Relaxed structures: Cmcm NiB(010) on P-62m TaN(10-10)

7 cells of NiB(010) on 4 of TaN(10-10), with [100] along [0001]; the film is strained by +0.3% and −0.1% in the plane and +0.1% along its normal. The learned potential PET-MAD placed the film on the substrate, for up to three pairs of terminations. DFT then relaxed up to 6 Å on each side of the interface, with the rest of the substrate held and the rest of the film rigid, and the same atoms of each slab alone.

The interface (42 B, 36 N, 42 Ni and 36 Ta atoms), relaxed in r2SCAN+rVV10:
156
Lattice="2.905 0 0 0 20.7709 0 0 0 38.4" pbc="T T F"
Ta 0.007 2.646 7.654
Ta 0.007 7.839 7.654
Ta 0.007 13.032 7.654
Ta 0.007 18.224 7.654
N 0.003 4.528 7.792
N 0.003 9.721 7.792
N 0.003 14.913 7.792
N 0.003 20.106 7.792
Ta 1.456 5.159 9.148
Ta 1.456 10.351 9.148
Ta 1.456 15.544 9.148
Ta 1.456 20.737 9.148
N 0.003 1.628 9.374
N 0.003 6.821 9.374
N 0.003 12.014 9.374
N 0.003 17.207 9.374
N 0.003 4.198 10.46
N 0.003 9.39 10.46
N 0.003 14.583 10.46
N 0.003 19.776 10.46
Ta 1.455 2.612 10.683
Ta 1.455 7.804 10.683
Ta 1.455 12.997 10.683
Ta 1.455 18.19 10.683
Ta 0.002 0.012 12.199
N 0.002 2.032 12.178
Ta 0.002 5.205 12.199
N 0.002 7.225 12.178
Ta 0.002 10.397 12.199
N 0.002 12.417 12.178
Ta 0.002 15.59 12.199
N 0.002 17.61 12.178
Ta 1.452 2.596 13.69
Ta 1.452 7.789 13.69
Ta 1.452 12.982 13.69
Ta 1.452 18.175 13.69
N 0 4.173 13.957
N 0 9.366 13.957
N 0 14.558 13.957
N 0 19.751 13.957
N 0 1.577 14.896
N 0 6.775 14.937
N 0 11.969 14.94
N 0 17.156 14.918
Ta 1.452 0.002 15.152
Ta 1.452 5.196 15.199
Ta 1.452 10.383 15.203
Ta 1.452 15.581 15.185
N 0 20.196 16.62
Ta 0 2.592 16.661
N 0 4.631 16.696
Ta 0 7.766 16.727
N 0 9.818 16.706
Ta 0 12.985 16.72
N 0 15.033 16.685
Ta 0 18.168 16.692
Ta 1.452 0 18.086
Ta 1.452 5.161 18.205
Ta 1.452 10.408 18.191
Ta 1.452 15.642 18.162
N 0 1.535 18.39
N 0 6.712 18.505
N 0 11.969 18.516
N 0 17.198 18.504
N 0 4.069 19.444
N 0 9.367 19.449
N 0 14.662 19.415
N 0 19.878 19.365
Ta 1.452 2.547 19.546
Ta 1.452 7.82 19.62
Ta 1.452 13.113 19.628
Ta 1.452 18.33 19.616
Ni 0 0.16 21.238
Ni 2.905 15.055 21.387
Ni 2.905 3.532 21.524
Ni 2.905 9.337 21.467
Ni 2.905 6.372 21.584
Ni 2.905 12.194 21.648
Ni 2.905 18.029 21.703
B 1.452 1.876 21.868
B 1.452 7.81 22.044
B 1.452 16.639 22.024
B 1.452 4.893 22.14
B 1.452 10.777 22.065
B 1.452 13.657 22.086
B 1.452 19.563 22.063
B 1.452 0.374 22.863
B 1.452 3.32 23.025
B 1.452 9.296 23.036
B 1.452 15.18 22.994
B 1.452 6.367 23.101
B 1.452 12.229 23.148
B 1.452 18.121 23.159
Ni 2.905 1.833 23.535
Ni 2.905 19.701 23.613
Ni 2.905 4.838 23.659
Ni 2.905 7.832 23.659
Ni 2.905 10.751 23.672
Ni 2.905 13.735 23.669
Ni 2.905 16.643 23.684
Ni 1.452 0.39 25.102
Ni 1.452 3.322 25.118
Ni 1.452 6.31 25.146
Ni 1.452 9.281 25.142
Ni 1.452 15.199 25.141
Ni 1.452 12.243 25.169
Ni 1.452 18.194 25.171
B 2.904 1.853 25.685
B 2.904 4.821 25.725
B 2.904 7.797 25.721
B 2.904 10.755 25.729
B 2.904 13.729 25.725
B 2.904 16.689 25.724
B 2.904 19.677 25.706
B 0 0.374 26.721
B 0 3.342 26.721
B 0 6.309 26.721
B 0 9.276 26.721
B 0 12.243 26.721
B 0 15.211 26.721
B 0 18.178 26.721
Ni 1.45 1.858 27.281
Ni 1.45 4.825 27.281
Ni 1.45 7.793 27.281
Ni 1.45 10.76 27.281
Ni 1.45 13.727 27.281
Ni 1.45 16.694 27.281
Ni 1.45 19.662 27.281
Ni 2.903 0.375 28.769
Ni 2.903 3.342 28.769
Ni 2.903 6.309 28.769
Ni 2.903 9.277 28.769
Ni 2.903 12.244 28.769
Ni 2.903 15.211 28.769
Ni 2.903 18.178 28.769
B 1.453 1.859 29.378
B 1.453 4.826 29.378
B 1.453 7.794 29.378
B 1.453 10.761 29.378
B 1.453 13.728 29.378
B 1.453 16.695 29.378
B 1.453 19.663 29.378
B 1.453 0.375 30.404
B 1.453 3.343 30.404
B 1.453 6.31 30.404
B 1.453 9.277 30.404
B 1.453 12.244 30.404
B 1.453 15.212 30.404
B 1.453 18.179 30.404
Ni 0.002 1.859 30.815
Ni 0.002 4.827 30.815
Ni 0.002 7.794 30.815
Ni 0.002 10.761 30.815
Ni 0.002 13.729 30.815
Ni 0.002 16.696 30.815
Ni 0.002 19.663 30.815

The strained slab of Cmcm NiB(010) alone (42 B and 42 Ni atoms), relaxed in r2SCAN+rVV10:
84
Lattice="2.905 0 0 0 20.7709 0 0 0 22.4" pbc="T T F"
Ni 2.903 0.377 6.6
Ni 2.903 3.344 6.6
Ni 2.903 6.311 6.6
Ni 2.903 9.279 6.6
Ni 2.903 12.246 6.6
Ni 2.903 15.213 6.6
Ni 2.903 18.181 6.6
B 1.451 1.861 6.992
B 1.451 4.828 6.992
B 1.451 7.795 6.992
B 1.451 10.762 6.992
B 1.451 13.73 6.992
B 1.451 16.697 6.992
B 1.451 19.664 6.992
B 1.451 0.377 8.016
B 1.451 3.344 8.016
B 1.451 6.311 8.016
B 1.451 9.279 8.016
B 1.451 12.246 8.016
B 1.451 15.213 8.016
B 1.451 18.18 8.016
Ni 2.904 1.86 8.643
Ni 2.904 4.828 8.643
Ni 2.904 7.795 8.643
Ni 2.904 10.762 8.643
Ni 2.904 13.729 8.643
Ni 2.904 16.697 8.643
Ni 2.904 19.664 8.643
Ni 1.451 0.376 10.118
Ni 1.451 3.344 10.118
Ni 1.451 6.311 10.118
Ni 1.451 9.278 10.118
Ni 1.451 12.246 10.118
Ni 1.451 15.213 10.118
Ni 1.451 18.18 10.118
B 2.903 1.86 10.695
B 2.903 4.827 10.695
B 2.903 7.795 10.695
B 2.903 10.762 10.695
B 2.903 13.729 10.695
B 2.903 16.696 10.695
B 2.903 19.664 10.695
B 2.904 0.376 11.7
B 2.904 3.344 11.7
B 2.904 6.311 11.7
B 2.904 9.278 11.7
B 2.904 12.245 11.7
B 2.904 15.213 11.7
B 2.904 18.18 11.7
Ni 1.449 1.86 12.26
Ni 1.449 4.827 12.26
Ni 1.449 7.795 12.26
Ni 1.449 10.762 12.26
Ni 1.449 13.729 12.26
Ni 1.449 16.696 12.26
Ni 1.449 19.664 12.26
Ni 2.902 0.377 13.748
Ni 2.902 3.344 13.748
Ni 2.902 6.311 13.748
Ni 2.902 9.278 13.748
Ni 2.902 12.246 13.748
Ni 2.902 15.213 13.748
Ni 2.902 18.18 13.748
B 1.452 1.861 14.357
B 1.452 4.828 14.357
B 1.452 7.796 14.357
B 1.452 10.763 14.357
B 1.452 13.73 14.357
B 1.452 16.697 14.357
B 1.452 19.665 14.357
B 1.452 0.377 15.383
B 1.452 3.345 15.383
B 1.452 6.312 15.383
B 1.452 9.279 15.383
B 1.452 12.246 15.383
B 1.452 15.214 15.383
B 1.452 18.181 15.383
Ni 0.001 1.861 15.794
Ni 0.001 4.829 15.794
Ni 0.001 7.796 15.794
Ni 0.001 10.763 15.794
Ni 0.001 13.731 15.794
Ni 0.001 16.698 15.794
Ni 0.001 19.665 15.794

The interface (42 B, 36 N, 42 Ni and 36 Ta atoms), relaxed in r2SCAN+rVV10:
156
Lattice="2.905 0 0 0 20.7709 0 0 0 38.4" pbc="T T F"
N 0.005 4.114 7.485
N 0.005 9.307 7.485
N 0.005 14.5 7.485
N 0.005 19.693 7.485
Ta 1.457 2.806 7.866
Ta 1.457 7.998 7.866
Ta 1.457 13.191 7.866
Ta 1.457 18.384 7.866
Ta 0.001 0.018 9.141
Ta 0.001 5.21 9.141
Ta 0.001 10.403 9.141
Ta 0.001 15.596 9.141
N 0.004 2.041 9.23
N 0.004 7.234 9.23
N 0.004 12.427 9.23
N 0.004 17.62 9.23
Ta 1.454 2.6 10.733
Ta 1.454 7.793 10.733
Ta 1.454 12.986 10.733
Ta 1.454 18.179 10.733
N 0.001 4.196 10.935
N 0.001 9.389 10.935
N 0.001 14.582 10.935
N 0.001 19.775 10.935
N 0.001 1.585 11.962
N 0.001 6.778 11.962
N 0.001 11.97 11.962
N 0.001 17.163 11.962
Ta 1.453 0.003 12.203
Ta 1.453 5.196 12.203
Ta 1.453 10.388 12.203
Ta 1.453 15.581 12.203
Ta 0 2.596 13.716
N 0 4.636 13.716
Ta 0 7.789 13.716
N 0 9.829 13.716
Ta 0 12.982 13.716
N 0 15.021 13.716
Ta 0 18.175 13.716
N 0 20.214 13.716
Ta 1.452 0.004 15.225
Ta 1.452 5.186 15.23
Ta 1.452 10.383 15.205
Ta 1.452 15.579 15.183
N 2.905 1.578 15.478
N 2.905 6.766 15.49
N 0 11.953 15.475
N 2.905 17.16 15.455
N 2.905 9.37 16.431
N 2.905 14.541 16.364
N 2.905 4.174 16.48
N 2.905 19.782 16.484
Ta 1.452 2.569 16.73
Ta 1.452 7.788 16.732
Ta 1.452 12.995 16.698
Ta 1.452 18.191 16.678
Ta 2.904 10.491 18.139
Ta 2.904 15.631 18.082
N 2.904 17.618 18.137
N 2.904 1.975 18.224
Ta 2.904 5.228 18.241
N 2.904 12.522 18.25
N 2.904 7.274 18.268
Ta 2.904 20.715 18.332
Ta 1.451 2.645 19.701
Ta 1.451 8.059 19.71
Ta 1.452 13.31 19.688
Ta 1.452 18.072 19.668
N 2.904 4.108 19.844
N 2.904 9.528 19.808
N 2.904 14.759 19.806
N 2.904 19.499 19.927
Ni 2.903 15.808 21.442
Ni 2.903 1.044 21.61
Ni 2.903 4.009 21.725
Ni 2.903 6.861 21.727
Ni 2.903 9.768 21.685
Ni 2.903 12.674 21.816
Ni 2.903 18.998 21.763
B 1.451 17.322 22.055
B 1.45 2.441 22.166
B 1.45 8.304 22.247
B 1.45 11.305 22.231
B 1.45 14.261 22.234
B 1.45 5.426 22.274
B 1.45 20.315 22.355
B 1.45 15.808 23.058
B 1.45 1.023 23.217
B 1.45 3.923 23.227
B 1.45 9.829 23.212
B 1.45 18.744 23.229
B 1.45 6.883 23.281
B 1.45 12.808 23.293
Ni 2.903 17.247 23.722
Ni 2.903 2.468 23.809
Ni 2.903 5.412 23.837
Ni 2.903 8.372 23.833
Ni 2.903 11.327 23.847
Ni 2.903 14.344 23.775
Ni 2.903 20.273 23.844
Ni 1.45 0.972 25.307
Ni 1.45 3.926 25.312
Ni 1.45 6.895 25.326
Ni 1.45 9.858 25.309
Ni 1.45 12.852 25.332
Ni 1.45 15.81 25.277
Ni 1.45 18.745 25.302
B 2.902 2.449 25.883
B 2.902 5.414 25.897
B 2.902 8.383 25.891
B 2.902 11.347 25.893
B 2.902 14.331 25.874
B 2.902 17.279 25.858
B 2.902 20.253 25.895
B 2.903 0.965 26.889
B 2.903 3.933 26.889
B 2.903 6.9 26.889
B 2.903 9.867 26.889
B 2.903 12.835 26.889
B 2.903 15.802 26.889
B 2.903 18.769 26.889
Ni 1.448 2.449 27.449
Ni 1.448 5.416 27.449
Ni 1.448 8.384 27.449
Ni 1.448 11.351 27.449
Ni 1.448 14.318 27.449
Ni 1.448 17.285 27.449
Ni 1.448 20.253 27.449
Ni 2.901 0.966 28.937
Ni 2.901 3.933 28.937
Ni 2.901 6.9 28.937
Ni 2.901 9.868 28.937
Ni 2.901 12.835 28.937
Ni 2.901 15.802 28.937
Ni 2.901 18.769 28.937
B 1.452 2.45 29.546
B 1.452 5.417 29.546
B 1.452 8.385 29.546
B 1.452 11.352 29.546
B 1.452 14.319 29.546
B 1.452 17.286 29.546
B 1.452 20.254 29.546
B 1.451 0.966 30.572
B 1.451 3.934 30.572
B 1.451 6.901 30.572
B 1.451 9.868 30.572
B 1.451 12.836 30.572
B 1.451 15.803 30.572
B 1.451 18.77 30.572
Ni 0 2.45 30.983
Ni 0 5.418 30.983
Ni 0 8.385 30.983
Ni 0 11.352 30.983
Ni 0 14.32 30.983
Ni 0 17.287 30.983
Ni 0 20.254 30.983

The interface (42 B, 36 N, 42 Ni and 36 Ta atoms), relaxed in r2SCAN+rVV10:
156
Lattice="2.905 0 0 0 20.7709 0 0 0 38.4" pbc="T T F"
Ta 1.453 0.236 7.699
N 0.005 1.69 7.674
Ta 1.453 5.429 7.699
N 0.005 6.883 7.674
Ta 1.453 10.622 7.699
N 0.005 12.076 7.674
Ta 1.453 15.814 7.699
N 0.005 17.269 7.674
N 0.002 4.234 8.626
N 0.002 9.427 8.626
N 0.002 14.62 8.626
N 0.002 19.812 8.626
Ta 1.455 2.652 8.964
Ta 1.455 7.845 8.964
Ta 1.455 13.037 8.964
Ta 1.455 18.23 8.964
Ta 0.001 0 10.492
N 0.002 2.042 10.458
Ta 0.001 5.192 10.492
N 0.002 7.235 10.458
Ta 0.001 10.385 10.492
N 0.002 12.428 10.458
Ta 0.001 15.578 10.492
N 0.002 17.62 10.458
Ta 1.453 2.595 11.97
Ta 1.453 7.788 11.97
Ta 1.453 12.98 11.97
Ta 1.453 18.173 11.97
N 0 4.173 12.249
N 0 9.366 12.249
N 0 14.558 12.249
N 0 19.751 12.249
N 0 1.577 13.213
N 0 6.769 13.213
N 0 11.962 13.213
N 0 17.155 13.213
Ta 1.452 0 13.48
Ta 1.452 5.193 13.48
Ta 1.452 10.386 13.48
Ta 1.452 15.578 13.48
Ta 2.902 18.192 14.946
N 2.901 20.227 14.939
Ta 2.902 2.616 14.962
N 2.904 4.646 14.993
Ta 0.005 7.786 14.991
N 0.004 9.828 14.998
Ta 0.006 12.986 14.976
N 2.904 15.02 14.977
Ta 1.443 0.046 16.413
Ta 1.452 5.171 16.528
Ta 1.461 10.397 16.52
Ta 1.45 15.606 16.479
N 2.898 1.596 16.688
N 0.012 6.762 16.741
N 0.016 11.987 16.733
N 2.898 17.166 16.673
N 2.886 19.802 17.613
N 2.887 4.138 17.788
N 0.002 9.406 17.807
N 2.903 14.661 17.785
Ta 1.441 18.243 17.88
Ta 1.44 2.486 18.048
Ta 1.476 7.756 18.04
Ta 1.479 13.029 17.99
N 2.893 1.779 19.329
N 2.895 17.834 19.304
N 0.04 7.176 19.397
N 0.047 12.537 19.379
Ta 2.833 5.248 19.525
Ta 2.852 10.611 19.502
Ta 2.847 15.914 19.46
Ta 2.832 20.62 19.496
Ni 1.074 12.668 21.433
Ni 1.124 18.618 21.434
Ni 1.185 3.884 21.535
Ni 1.127 6.886 21.468
Ni 1.19 0.981 21.587
Ni 1.175 9.763 21.574
Ni 1.188 15.642 21.606
B 2.618 20.175 21.91
B 2.623 5.335 21.973
B 2.608 11.206 22.036
B 2.623 14.216 22.026
B 2.623 17.122 22.048
B 2.63 2.408 22.119
B 2.615 8.335 22.07
B 2.601 18.677 22.923
B 2.633 0.85 23.028
B 2.638 3.898 23.047
B 2.599 6.817 22.976
B 2.574 12.723 22.953
B 2.629 9.781 23.103
B 2.64 15.673 23.109
Ni 1.18 2.372 23.641
Ni 1.173 5.348 23.626
Ni 1.17 8.285 23.642
Ni 1.167 11.257 23.645
Ni 1.174 14.199 23.641
Ni 1.177 17.2 23.623
Ni 1.171 20.14 23.602
Ni 2.628 0.871 25.114
Ni 2.628 3.846 25.125
Ni 2.622 6.808 25.11
Ni 2.624 9.769 25.144
Ni 2.62 12.735 25.11
Ni 2.629 15.709 25.142
Ni 2.624 18.67 25.1
B 1.173 2.356 25.704
B 1.171 5.326 25.694
B 1.17 8.285 25.704
B 1.169 11.259 25.7
B 1.17 14.218 25.697
B 1.172 17.196 25.695
B 1.173 20.154 25.681
B 1.173 0.871 26.7
B 1.173 3.838 26.7
B 1.173 6.805 26.7
B 1.173 9.773 26.7
B 1.173 12.74 26.7
B 1.173 15.707 26.7
B 1.173 18.674 26.7
Ni 2.623 2.354 27.26
Ni 2.623 5.322 27.26
Ni 2.623 8.289 27.26
Ni 2.623 11.256 27.26
Ni 2.623 14.223 27.26
Ni 2.623 17.191 27.26
Ni 2.623 20.158 27.26
Ni 1.171 0.871 28.748
Ni 1.171 3.838 28.748
Ni 1.171 6.806 28.748
Ni 1.171 9.773 28.748
Ni 1.171 12.74 28.748
Ni 1.171 15.707 28.748
Ni 1.171 18.675 28.748
B 2.626 2.355 29.357
B 2.626 5.323 29.357
B 2.626 8.29 29.357
B 2.626 11.257 29.357
B 2.626 14.224 29.357
B 2.626 17.192 29.357
B 2.626 20.159 29.357
B 2.626 0.872 30.383
B 2.626 3.839 30.383
B 2.626 6.806 30.383
B 2.626 9.774 30.383
B 2.626 12.741 30.383
B 2.626 15.708 30.383
B 2.626 18.675 30.383
Ni 1.175 2.356 30.794
Ni 1.175 5.323 30.794
Ni 1.175 8.29 30.794
Ni 1.175 11.258 30.794
Ni 1.175 14.225 30.794
Ni 1.175 17.192 30.794
Ni 1.175 20.16 30.794
